Relaxed structures: Cs2GeCS

Films of Cs2GeCS with (11-20) faces were cut to different thicknesses. Each has the bulk's composition, and bare surfaces. Indices refer to the conventional cell of the ordered crystal (P-6m2). The in-plane lattice was held at the bulk's, and all atoms relaxed.

Cs2GeCS (P-6m2), relaxed in PBEsol (GPAW):
{"group": "P-6m2", "cell": {"a": 3.572, "c": 11.925}, "sites": [["C", "1b", 0, 0, 0.5], ["Cs", "2h", "1/3", "2/3", 0.1935], ["Ge", "1d", "1/3", "2/3", 0.5], ["S", "1a", 0, 0, 0]]}

The (11-20) surface of Cs2GeCS (P-6m2), 3.6 Å film, relaxed in PBEsol (GPAW):
10
Lattice="11.9245 0 0 0 6.1868 0 0 0 14.7829" pbc="T T F"
Cs 1.865 1.677 5.97
Cs 10.059 1.677 5.97
S 0 4.767 6.027
C 5.962 1.468 6.539
Ge 5.962 5.879 6.988
Ge 5.962 2.785 7.795
C 5.962 4.562 8.243
S 0 1.673 8.756
Cs 1.865 4.77 8.813
Cs 10.059 4.77 8.813

The (11-20) surface of Cs2GeCS (P-6m2), 5.3 Å film, relaxed in PBEsol (GPAW):
15
Lattice="11.9245 0 0 0 6.1868 0 0 0 16.5658" pbc="T T F"
S 0 3.567 5.446
Cs 1.852 0.46 5.454
Cs 10.073 0.46 5.454
Ge 5.962 1.414 6.522
C 5.962 3.119 7.576
S 0 0.453 8.283
C 5.962 0.537 8.283
Cs 1.826 3.511 8.283
Cs 10.099 3.511 8.283
Ge 5.962 4.882 8.283
C 5.962 3.119 8.99
Ge 5.962 1.414 10.044
Cs 1.852 0.46 11.112
Cs 10.073 0.46 11.112
S 0 3.567 11.12

The (11-20) surface of Cs2GeCS (P-6m2), 7.1 Å film, relaxed in PBEsol (GPAW):
20
Lattice="11.9245 0 0 0 6.1868 0 0 0 18.3486" pbc="T T F"
S 0 4.03 4.942
Cs 1.869 0.881 4.953
Cs 10.056 0.881 4.953
Ge 5.962 0.866 6.712
C 5.962 2.655 7.128
S 0 0.796 7.722
Cs 1.862 3.892 7.768
Cs 10.062 3.892 7.768
Ge 5.962 4 8.42
C 5.962 5.947 8.371
Ge 5.962 0.907 9.928
C 5.962 2.854 9.978
Cs 1.862 0.798 10.581
Cs 10.062 0.798 10.581
S 0 3.89 10.627
C 5.962 5.748 11.22
Ge 5.962 3.96 11.637
S 0 0.937 13.406
Cs 1.869 3.975 13.395
Cs 10.056 3.975 13.395
